Relaxed structures: P63/mmc Ru(0001) on P21 Te2O5(001)

4 cells of Ru(0001) on 1 of Te2O5(001), with [1-100] along [010]; the film is strained by +0.1% and −0.5% in the plane and +0.3% along its normal. The learned potential PET-MAD placed the film on the substrate, for up to three pairs of terminations. DFT then relaxed up to 6 Å on each side of the interface, with the rest of the substrate held and the rest of the film rigid, and the same atoms of each slab alone.

The interface (O30Ru24Te12), relaxed in r2SCAN+rVV10:
66
Lattice="4.6808 0 0 0 5.3706 0 0 0 50.4" pbc="T T F"
O 1.762 0.84 7.588
Te 0.272 1.297 8.473
O 0.951 2.681 9.701
O 0.422 5.297 9.855
O 2.999 1.237 10.673
O 3.069 3.908 10.709
Te 1.829 2.623 11.385
Te 4.152 5.284 11.533
O 0.676 1.296 12.229
O 0.733 3.983 12.204
O 2.795 2.541 13.045
O 3.325 5.239 13.226
Te 2.35 1.25 14.406
O 3.993 1.565 15.242
O 1.652 2.97 15.339
Te 0.009 3.286 16.176
O 0.985 4.667 17.355
O 0.438 2.013 17.538
O 3.064 3.296 18.339
O 3.051 0.617 18.377
Te 1.836 4.66 19.008
Te 4.176 1.944 19.201
O 0.71 0.617 19.832
O 0.724 3.308 19.869
O 2.779 4.591 20.67
O 3.325 1.937 20.853
Te 2.35 3.318 22.033
O 3.993 3.634 22.869
O 1.652 5.039 22.967
Te 0.009 5.354 23.803
O 0.958 1.395 24.996
O 0.39 4.097 25.187
O 3.09 0.148 26.024
O 2.891 2.862 26.058
Te 1.766 1.431 26.681
Te 4.132 4.102 26.861
O 0.747 0.015 27.522
O 0.551 2.689 27.503
O 2.711 1.514 28.359
O 3.283 4.171 28.568
Te 2.829 0.273 29.834
O 4.656 0.718 30.163
Ru 2.394 1.795 32.143
Ru 2.406 4.405 32.142
Ru 0.083 0.451 32.173
Ru 0.096 3.115 32.156
Ru 3.181 0.44 34.206
Ru 0.853 1.785 34.202
Ru 3.188 3.118 34.19
Ru 0.842 4.457 34.209
Ru 0.078 0.441 36.338
Ru 2.413 1.783 36.334
Ru 0.075 3.123 36.342
Ru 2.416 4.472 36.328
Ru 3.191 0.439 38.483
Ru 0.851 1.782 38.483
Ru 3.191 3.124 38.483
Ru 0.851 4.467 38.483
Ru 0.068 0.44 40.637
Ru 2.408 1.783 40.637
Ru 0.068 3.125 40.637
Ru 2.408 4.468 40.637
Ru 3.194 0.44 42.691
Ru 0.854 1.783 42.691
Ru 3.194 3.125 42.691
Ru 0.854 4.468 42.691

The strained slab of P63/mmc Ru(0001) alone (Ru24), relaxed in r2SCAN+rVV10:
24
Lattice="4.6808 0 0 0 5.3706 0 0 0 24" pbc="T T F"
Ru 0.005 0.829 6.734
Ru 2.346 2.171 6.734
Ru 0.005 3.514 6.734
Ru 2.346 4.857 6.734
Ru 3.126 0.829 8.782
Ru 0.785 2.171 8.782
Ru 3.126 3.514 8.782
Ru 0.785 4.857 8.782
Ru 0.011 0.829 10.911
Ru 2.352 2.171 10.911
Ru 0.011 3.514 10.911
Ru 2.352 4.857 10.911
Ru 3.128 0.829 13.059
Ru 0.787 2.171 13.059
Ru 3.128 3.514 13.059
Ru 0.787 4.857 13.059
Ru 0.004 0.83 15.212
Ru 2.344 2.172 15.212
Ru 0.004 3.515 15.212
Ru 2.344 4.858 15.212
Ru 3.13 0.83 17.267
Ru 0.79 2.172 17.267
Ru 3.13 3.515 17.267
Ru 0.79 4.858 17.267
